Relaxed structures from a DFT study of AlH3(N(CH3)3) adsorbed on Mo(110) precovered with 10.7 F per nm²

They can include metastable forms and reference structures, such as a clean host or a free molecule. Learned potentials proposed many of the starting structures, and made any amorphous part.

A slab (AlC3F12H12Mo64N), relaxed in rev-vdW-DF2 with the first 32 atoms held:
93
Lattice="10.9074 0 0 -3.6358 10.2836 0 0 0 27.5" pbc="T T F"
Mo 0 0 6
Mo 2.727 0 6
Mo 5.454 0 6
Mo 8.181 0 6
Mo -0.909 2.571 6
Mo 1.818 2.571 6
Mo 4.545 2.571 6
Mo 7.272 2.571 6
Mo -1.818 5.142 6
Mo 0.909 5.142 6
Mo 3.636 5.142 6
Mo 6.363 5.142 6
Mo -2.727 7.713 6
Mo 0 7.713 6
Mo 2.727 7.713 6
Mo 5.454 7.713 6
Mo 0.909 1.285 8.226
Mo 3.636 1.285 8.226
Mo 6.363 1.285 8.226
Mo 9.089 1.285 8.226
Mo 0 3.856 8.226
Mo 2.727 3.856 8.226
Mo 5.454 3.856 8.226
Mo 8.181 3.856 8.226
Mo -0.909 6.427 8.226
Mo 1.818 6.427 8.226
Mo 4.545 6.427 8.226
Mo 7.272 6.427 8.226
Mo -1.818 8.998 8.226
Mo 0.909 8.998 8.226
Mo 3.636 8.998 8.226
Mo 6.363 8.998 8.226
Mo 0.007 0.013 10.397
Mo -0.883 2.569 10.4
Mo 3.635 5.139 10.433
Mo 9.084 5.129 10.448
Mo -2.722 7.707 10.432
Mo 2.715 7.726 10.448
Mo 5.427 7.692 10.445
Mo 1.852 2.592 10.483
Mo 4.551 2.561 10.454
Mo 7.279 2.57 10.471
Mo 0.922 5.139 10.546
Mo 6.363 5.141 10.508
Mo -0.001 7.7 10.525
Mo -0.901 10.271 10.474
Mo 1.824 10.282 10.479
Mo 4.535 10.28 10.451
Mo 6.423 8.928 12.508
Mo 0.917 1.229 12.626
Mo 9.113 1.336 12.592
Mo 5.375 3.876 12.622
Mo 4.496 6.54 12.59
Mo -1.901 8.975 12.649
Mo 0.946 9.007 12.646
Mo 3.699 1.254 12.71
Mo 6.414 1.319 12.693
Mo -0.122 3.848 12.657
Mo 8.329 3.787 12.661
Mo 7.321 6.345 12.661
Mo 1.954 6.404 12.676
Mo -1.024 6.473 12.672
Mo 3.66 9.106 12.714
Mo 2.872 3.826 12.75
H 1.393 0.228 14.109
F 0.978 2.88 14.12
F 5.628 5.548 14.052
F 6.308 2.849 14.193
F -0.144 5.316 14.179
F 1.295 7.644 14.212
F 2.489 5.148 14.31
F 8.063 5.092 14.283
F 4.017 7.748 14.292
F -1.416 7.817 14.324
F 0.356 10.176 14.297
F 6.782 0.048 14.357
F 3.484 2.539 14.353
H 6.443 8.714 14.364
Al 10.376 0.148 14.547
H 9.073 1.38 14.46
H 1.14 1.795 16.427
H -1.851 9.737 16.362
N 10.687 0.16 16.495
H 7.818 8.457 16.489
H -0.574 2.252 16.64
H 5.458 9.069 16.806
C -2.795 9.453 16.845
H 8.622 0.508 16.868
C 0.199 1.526 16.925
C 5.763 10.067 17.148
H -2.662 9.434 17.938
H 0.336 1.538 18.018
H 5.892 10.064 18.241

A slab (AlC3F12H12Mo64N), relaxed in rev-vdW-DF2 with the first 32 atoms held:
93
Lattice="10.9074 0 0 -3.6358 10.2836 0 0 0 27.5" pbc="T T F"
Mo 0 0 6
Mo 2.727 0 6
Mo 5.454 0 6
Mo 8.181 0 6
Mo -0.909 2.571 6
Mo 1.818 2.571 6
Mo 4.545 2.571 6
Mo 7.272 2.571 6
Mo -1.818 5.142 6
Mo 0.909 5.142 6
Mo 3.636 5.142 6
Mo 6.363 5.142 6
Mo -2.727 7.713 6
Mo 0 7.713 6
Mo 2.727 7.713 6
Mo 5.454 7.713 6
Mo 0.909 1.285 8.226
Mo 3.636 1.285 8.226
Mo 6.363 1.285 8.226
Mo 9.089 1.285 8.226
Mo 0 3.856 8.226
Mo 2.727 3.856 8.226
Mo 5.454 3.856 8.226
Mo 8.181 3.856 8.226
Mo -0.909 6.427 8.226
Mo 1.818 6.427 8.226
Mo 4.545 6.427 8.226
Mo 7.272 6.427 8.226
Mo -1.818 8.998 8.226
Mo 0.909 8.998 8.226
Mo 3.636 8.998 8.226
Mo 6.363 8.998 8.226
Mo 1.804 2.584 10.412
Mo 4.534 2.58 10.439
Mo 0.903 5.148 10.43
Mo 3.619 5.138 10.416
Mo 6.347 5.123 10.443
Mo 9.073 5.145 10.418
Mo -3.61 10.269 10.412
Mo 1.836 10.258 10.411
Mo 4.565 10.276 10.439
Mo 2.728 0.003 10.452
Mo 7.255 2.582 10.473
Mo 9.969 2.593 10.472
Mo -0.008 7.723 10.554
Mo 2.724 7.719 10.562
Mo 5.446 7.718 10.564
Mo 8.167 7.729 10.554
Mo 3.808 1.249 12.501
Mo 9.191 1.21 12.526
Mo 0.917 1.34 12.63
Mo 6.398 1.285 12.56
Mo -0.095 3.881 12.562
Mo 5.361 3.914 12.639
Mo -0.877 6.37 12.631
Mo 2.654 3.882 12.657
Mo 1.837 6.332 12.678
Mo 4.547 6.273 12.693
Mo 7.334 6.308 12.658
Mo 8.07 3.925 12.756
Mo 3.583 9.14 12.757
Mo -1.839 9.203 12.78
Mo 0.897 9.172 12.79
Mo 6.353 9.189 12.772
H 2.496 2.132 13.463
F 7.893 1.835 14.063
F -2.196 6.642 14.221
F 0.507 6.725 14.216
F 5.97 6.745 14.167
F 3.24 6.758 14.226
F -1.369 3.944 14.295
F 6.54 3.951 14.339
F 7.67 9.004 14.347
F 4.922 9.121 14.335
H 0.509 1.528 14.438
F -0.519 9.119 14.359
F 2.222 9.143 14.377
H 2.609 4.122 14.5
Al 1.704 2.701 15.025
F 2.822 1.724 15.83
H -0.351 5.015 15.823
H 9.76 2.741 16.2
H 1.297 5.483 16.334
C 0.415 4.883 16.589
N 0.802 3.445 16.688
C -0.403 2.618 16.995
H -0.111 1.562 17.069
H 2.675 3.894 17.593
H 0.017 5.214 17.562
C 1.77 3.317 17.82
H 2.044 2.268 17.959
H -0.834 2.945 17.955
H 1.299 3.717 18.731

A slab (AlC3F12H12Mo64N), relaxed in rev-vdW-DF2 with the first 32 atoms held:
93
Lattice="10.9074 0 0 -3.6358 10.2836 0 0 0 27.5" pbc="T T F"
Mo 0 0 6
Mo 2.727 0 6
Mo 5.454 0 6
Mo 8.181 0 6
Mo -0.909 2.571 6
Mo 1.818 2.571 6
Mo 4.545 2.571 6
Mo 7.272 2.571 6
Mo -1.818 5.142 6
Mo 0.909 5.142 6
Mo 3.636 5.142 6
Mo 6.363 5.142 6
Mo -2.727 7.713 6
Mo 0 7.713 6
Mo 2.727 7.713 6
Mo 5.454 7.713 6
Mo 0.909 1.285 8.226
Mo 3.636 1.285 8.226
Mo 6.363 1.285 8.226
Mo 9.089 1.285 8.226
Mo 0 3.856 8.226
Mo 2.727 3.856 8.226
Mo 5.454 3.856 8.226
Mo 8.181 3.856 8.226
Mo -0.909 6.427 8.226
Mo 1.818 6.427 8.226
Mo 4.545 6.427 8.226
Mo 7.272 6.427 8.226
Mo -1.818 8.998 8.226
Mo 0.909 8.998 8.226
Mo 3.636 8.998 8.226
Mo 6.363 8.998 8.226
Mo 2.697 0.005 10.39
Mo 5.448 0.001 10.448
Mo 1.808 2.571 10.422
Mo 4.554 2.588 10.406
Mo 7.285 2.559 10.45
Mo 5.475 7.689 10.431
Mo 4.545 10.275 10.449
Mo 0 0.001 10.546
Mo -0.899 2.558 10.5
Mo -1.804 5.137 10.479
Mo 0.908 5.155 10.488
Mo 3.653 5.168 10.455
Mo 6.39 5.153 10.457
Mo 0.006 7.693 10.494
Mo 2.724 7.704 10.473
Mo 8.175 7.725 10.523
Mo 3.637 1.256 12.527
Mo 2.732 3.871 12.534
Mo 3.748 8.977 12.549
Mo 6.331 1.238 12.604
Mo 5.497 3.746 12.631
Mo 0.792 9.036 12.57
Mo 9.049 1.29 12.687
Mo 1.012 1.359 12.716
Mo 8.215 3.778 12.659
Mo 0.101 3.861 12.674
Mo -0.94 6.417 12.694
Mo 4.423 6.385 12.655
Mo 7.276 6.378 12.655
Mo 6.218 8.938 12.694
Mo -1.672 9.071 12.721
Mo 1.925 6.526 12.847
F 5.745 5.534 14.062
H 5.879 2.886 14.22
F 8.378 5.354 14.153
F 0.263 5.478 14.163
F 7.021 7.818 14.213
F 3.069 10.166 14.202
F 9.533 0.023 14.274
F 0.388 2.551 14.335
F 8.603 2.573 14.326
F -1.28 7.738 14.297
F 1.373 8.018 14.27
F -2.388 10.238 14.279
H 3.721 1.094 14.385
H 2.594 3.889 14.39
F 3.301 6.379 14.455
Al 3.996 2.807 14.559
H 6.181 2.219 16.547
N 4.15 2.849 16.525
H 5.449 4.532 16.518
H 4.982 0.894 16.621
H 3.711 4.932 16.569
H 2.592 1.419 16.748
H 2.05 3.121 16.729
C 4.48 4.244 16.946
C 5.217 1.908 16.971
C 2.83 2.436 17.087
H 4.526 4.293 18.045
H 5.276 1.917 18.071
H 2.875 2.462 18.187

A slab (AlC3F12H12Mo64N), relaxed in rev-vdW-DF2 with the first 32 atoms held:
93
Lattice="10.9074 0 0 -3.6358 10.2836 0 0 0 27.5" pbc="T T F"
Mo 0 0 6
Mo 2.727 0 6
Mo 5.454 0 6
Mo 8.181 0 6
Mo -0.909 2.571 6
Mo 1.818 2.571 6
Mo 4.545 2.571 6
Mo 7.272 2.571 6
Mo -1.818 5.142 6
Mo 0.909 5.142 6
Mo 3.636 5.142 6
Mo 6.363 5.142 6
Mo -2.727 7.713 6
Mo 0 7.713 6
Mo 2.727 7.713 6
Mo 5.454 7.713 6
Mo 0.909 1.285 8.226
Mo 3.636 1.285 8.226
Mo 6.363 1.285 8.226
Mo 9.089 1.285 8.226
Mo 0 3.856 8.226
Mo 2.727 3.856 8.226
Mo 5.454 3.856 8.226
Mo 8.181 3.856 8.226
Mo -0.909 6.427 8.226
Mo 1.818 6.427 8.226
Mo 4.545 6.427 8.226
Mo 7.272 6.427 8.226
Mo -1.818 8.998 8.226
Mo 0.909 8.998 8.226
Mo 3.636 8.998 8.226
Mo 6.363 8.998 8.226
Mo 0.002 0.003 10.385
Mo -0.884 2.594 10.449
Mo 1.837 2.594 10.448
Mo 7.276 2.582 10.445
Mo -2.726 7.711 10.409
Mo 5.428 7.689 10.433
Mo -0.894 10.279 10.42
Mo 4.532 10.269 10.433
Mo 4.559 2.575 10.516
Mo -1.796 5.117 10.466
Mo 0.912 5.14 10.534
Mo 3.64 5.133 10.508
Mo 6.366 5.136 10.486
Mo 0.003 7.696 10.476
Mo 2.728 7.718 10.507
Mo 1.83 10.276 10.518
Mo 0.956 1.202 12.543
Mo 9.092 1.292 12.523
Mo 6.404 8.969 12.515
Mo 7.313 6.338 12.579
Mo -1.024 6.485 12.623
Mo -1.855 8.93 12.578
Mo 0.868 9.016 12.642
Mo 3.574 1.223 12.675
Mo 6.48 1.272 12.698
Mo 2.666 3.724 12.714
Mo 5.552 3.839 12.663
Mo 8.236 3.835 12.712
Mo 1.893 6.473 12.653
Mo 4.582 6.559 12.727
Mo 3.728 9.052 12.741
Mo -0.032 3.76 12.789
F 3.124 5.45 14.048
F 0.284 5.681 14.009
F 4.022 2.888 14.116
F 6.702 2.964 14.197
F 5.881 5.66 14.156
F 1.577 7.864 14.225
F 4.041 0.035 14.3
F 6.743 0.004 14.349
F -1.433 7.847 14.322
H 1.188 0.924 14.364
H 9.014 1.303 14.371
F 1.366 3.496 14.364
F 9.474 3.808 14.405
F 4.23 7.816 14.38
H 6.625 8.806 14.353
Al 10.449 0.271 14.533
N 10.472 0.256 16.507
H 8.347 0.271 16.603
H 0.641 2.088 16.602
H 9.773 2.261 16.607
H -3.018 8.695 16.586
H 5.448 8.93 16.603
H -1.984 10.151 16.605
C -0.296 1.662 16.986
C -2.922 9.716 16.977
C 5.549 9.954 16.985
H -0.292 1.676 18.088
H -2.909 9.694 18.078
H 5.534 9.948 18.086

A slab (AlC3F12H12Mo64N), relaxed in rev-vdW-DF2 with the first 32 atoms held:
93
Lattice="10.9074 0 0 -3.6358 10.2836 0 0 0 27.5" pbc="T T F"
Mo 0 0 6
Mo 2.727 0 6
Mo 5.454 0 6
Mo 8.181 0 6
Mo -0.909 2.571 6
Mo 1.818 2.571 6
Mo 4.545 2.571 6
Mo 7.272 2.571 6
Mo -1.818 5.142 6
Mo 0.909 5.142 6
Mo 3.636 5.142 6
Mo 6.363 5.142 6
Mo -2.727 7.713 6
Mo 0 7.713 6
Mo 2.727 7.713 6
Mo 5.454 7.713 6
Mo 0.909 1.285 8.226
Mo 3.636 1.285 8.226
Mo 6.363 1.285 8.226
Mo 9.089 1.285 8.226
Mo 0 3.856 8.226
Mo 2.727 3.856 8.226
Mo 5.454 3.856 8.226
Mo 8.181 3.856 8.226
Mo -0.909 6.427 8.226
Mo 1.818 6.427 8.226
Mo 4.545 6.427 8.226
Mo 7.272 6.427 8.226
Mo -1.818 8.998 8.226
Mo 0.909 8.998 8.226
Mo 3.636 8.998 8.226
Mo 6.363 8.998 8.226
Mo 10.896 0.014 10.446
Mo 4.551 2.584 10.398
Mo 3.661 5.139 10.398
Mo -2.727 7.711 10.431
Mo 2.722 7.7 10.447
Mo -0.936 10.263 10.445
Mo 1.824 10.278 10.433
Mo -0.903 2.571 10.479
Mo 1.807 2.567 10.45
Mo 7.279 2.558 10.475
Mo -1.813 5.131 10.453
Mo 0.914 5.142 10.471
Mo 6.395 5.164 10.485
Mo -0.001 7.713 10.508
Mo 5.465 7.711 10.549
Mo 4.543 10.273 10.525
Mo 3.695 1.215 12.506
Mo 9.126 1.294 12.646
Mo 5.459 3.804 12.626
Mo 2.743 3.907 12.589
Mo -0.993 6.444 12.628
Mo -1.868 9.109 12.589
Mo 6.274 1.264 12.652
Mo 0.928 1.392 12.714
Mo 8.237 3.825 12.71
Mo 0.047 3.895 12.699
Mo 1.966 6.362 12.65
Mo 4.42 6.417 12.662
Mo 7.416 6.397 12.747
Mo 0.959 8.912 12.663
Mo 3.515 9.046 12.679
Mo 6.5 8.976 12.672
H 5.937 2.795 14.104
F 5.488 5.435 14.136
F -0.743 8.116 14.055
F -0.108 5.396 14.211
F 4.37 7.876 14.19
F 5.819 10.204 14.207
F 1.278 0.03 14.291
F 6.753 0.107 14.329
F 8.532 2.461 14.296
F 1.676 7.637 14.284
F 7.009 7.71 14.306
H 3.714 1.004 14.363
F 0.418 2.616 14.358
F 8.003 5.104 14.353
Al 4.008 2.723 14.545
H 2.704 3.952 14.456
H 6.346 2.172 16.392
H 5.194 0.81 16.475
N 4.297 2.741 16.495
H 5.546 4.463 16.464
H 3.803 4.803 16.658
H 2.796 1.258 16.775
H 2.204 2.944 16.825
C 5.414 1.817 16.852
C 4.619 4.127 16.945
C 3.024 2.275 17.122
H 5.527 1.789 17.947
H 4.739 4.136 18.04
H 3.13 2.28 18.218

A slab (AlC3F12H12Mo64N), relaxed in rev-vdW-DF2 with the first 32 atoms held:
93
Lattice="10.9074 0 0 -3.6358 10.2836 0 0 0 27.5" pbc="T T F"
Mo 0 0 6
Mo 2.727 0 6
Mo 5.454 0 6
Mo 8.181 0 6
Mo -0.909 2.571 6
Mo 1.818 2.571 6
Mo 4.545 2.571 6
Mo 7.272 2.571 6
Mo -1.818 5.142 6
Mo 0.909 5.142 6
Mo 3.636 5.142 6
Mo 6.363 5.142 6
Mo -2.727 7.713 6
Mo 0 7.713 6
Mo 2.727 7.713 6
Mo 5.454 7.713 6
Mo 0.909 1.285 8.226
Mo 3.636 1.285 8.226
Mo 6.363 1.285 8.226
Mo 9.089 1.285 8.226
Mo 0 3.856 8.226
Mo 2.727 3.856 8.226
Mo 5.454 3.856 8.226
Mo 8.181 3.856 8.226
Mo -0.909 6.427 8.226
Mo 1.818 6.427 8.226
Mo 4.545 6.427 8.226
Mo 7.272 6.427 8.226
Mo -1.818 8.998 8.226
Mo 0.909 8.998 8.226
Mo 3.636 8.998 8.226
Mo 6.363 8.998 8.226
Mo -1.799 5.129 10.418
Mo 3.654 5.129 10.42
Mo -3.622 10.275 10.415
Mo 1.835 10.271 10.419
Mo 8.195 -0.001 10.486
Mo -0.903 2.558 10.485
Mo 1.829 2.564 10.485
Mo 4.549 2.557 10.477
Mo 7.283 2.562 10.487
Mo 0.925 5.143 10.472
Mo 6.376 5.14 10.478
Mo -2.721 7.699 10.48
Mo 0.014 7.703 10.484
Mo 2.732 7.698 10.472
Mo 5.464 7.705 10.485
Mo -0.895 10.282 10.481
Mo 0.926 1.234 12.645
Mo 6.363 1.247 12.645
Mo 0.02 3.843 12.639
Mo 5.483 3.839 12.643
Mo 2.766 3.864 12.637
Mo 8.22 3.87 12.646
Mo -0.892 6.377 12.635
Mo 4.55 6.389 12.64
Mo -1.812 9 12.616
Mo 0.963 9 12.637
Mo 3.653 8.983 12.642
Mo 6.418 8.995 12.642
Mo 3.858 1.129 12.671
Mo 9.313 1.125 12.67
Mo 2.039 6.273 12.67
Mo 7.496 6.269 12.671
F -0.543 8.095 14.045
F 7.589 0.38 14.115
F 1.293 2.947 14.068
F 6.756 2.937 14.059
F 3.962 2.985 14.134
F 9.451 3.03 14.126
F 5.77 5.544 14.133
F 0.353 5.577 14.139
F 7.573 8.04 14.14
F 2.128 8.086 14.138
F 4.928 8.084 14.065
F 2.193 0.454 14.15
H 10.401 0.093 15.614
H 8.408 1.829 16.395
H 0.152 2.297 16.357
H -2.717 9.628 16.407
C 7.14 9.935 16.55
H 6.527 9.059 16.797
H 1.613 1.586 17.123
C 0.555 1.857 17.278
N 10.666 0.656 17.63
Al 8.687 1.196 17.851
H 0.475 2.591 18.089
H 4.387 10.043 18.145
H -2.323 10.064 18.8
C 0.255 0.076 18.901
H 8.802 2.231 19.076
H 6.923 9.479 19.154
H 0.155 0.821 19.7

A slab (F12Mo64), relaxed in rev-vdW-DF2 with the first 32 atoms held:
76
Lattice="10.9074 0 0 -3.6358 10.2836 0 0 0 27.5" pbc="T T F"
Mo 0 0 6
Mo 2.727 0 6
Mo 5.454 0 6
Mo 8.181 0 6
Mo -0.909 2.571 6
Mo 1.818 2.571 6
Mo 4.545 2.571 6
Mo 7.272 2.571 6
Mo -1.818 5.142 6
Mo 0.909 5.142 6
Mo 3.636 5.142 6
Mo 6.363 5.142 6
Mo -2.727 7.713 6
Mo 0 7.713 6
Mo 2.727 7.713 6
Mo 5.454 7.713 6
Mo 0.909 1.285 8.226
Mo 3.636 1.285 8.226
Mo 6.363 1.285 8.226
Mo 9.089 1.285 8.226
Mo 0 3.856 8.226
Mo 2.727 3.856 8.226
Mo 5.454 3.856 8.226
Mo 8.181 3.856 8.226
Mo -0.909 6.427 8.226
Mo 1.818 6.427 8.226
Mo 4.545 6.427 8.226
Mo 7.272 6.427 8.226
Mo -1.818 8.998 8.226
Mo 0.909 8.998 8.226
Mo 3.636 8.998 8.226
Mo 6.363 8.998 8.226
Mo 2.708 0.02 10.422
Mo 7.286 2.549 10.441
Mo 1.809 2.582 10.439
Mo 4.558 2.566 10.421
Mo 5.463 7.693 10.42
Mo -0.893 2.55 10.507
Mo -1.811 5.144 10.487
Mo 3.64 5.144 10.465
Mo 6.372 5.123 10.462
Mo 0.906 5.156 10.461
Mo -0.01 7.707 10.464
Mo 2.746 7.699 10.458
Mo 8.176 7.717 10.542
Mo -3.616 10.279 10.544
Mo 1.84 10.263 10.454
Mo 4.557 10.259 10.467
Mo 3.695 1.344 12.53
Mo 2.848 3.853 12.533
Mo 0.845 9.06 12.523
Mo 6.3 1.293 12.599
Mo 9.091 1.335 12.639
Mo 5.617 3.738 12.619
Mo 0.1 3.864 12.646
Mo 4.522 6.377 12.633
Mo 8.227 3.787 12.678
Mo 1.809 6.407 12.662
Mo 7.237 6.358 12.662
Mo -0.867 6.451 12.706
Mo 3.778 8.871 12.669
Mo 6.234 8.91 12.692
Mo 1.086 1.387 12.769
Mo -1.6 9.106 12.766
F 7.184 0.164 14.133
F 9.98 0.152 14.122
F 5.683 5.393 14.122
F 8.455 5.414 14.103
F 3.066 5.482 14.095
F 2.026 8.18 14.05
F 0.333 5.499 14.16
F 7.147 7.838 14.193
F 1.619 0.095 14.343
F 8.731 2.603 14.305
F 0.562 2.674 14.324
F -1.127 7.763 14.315
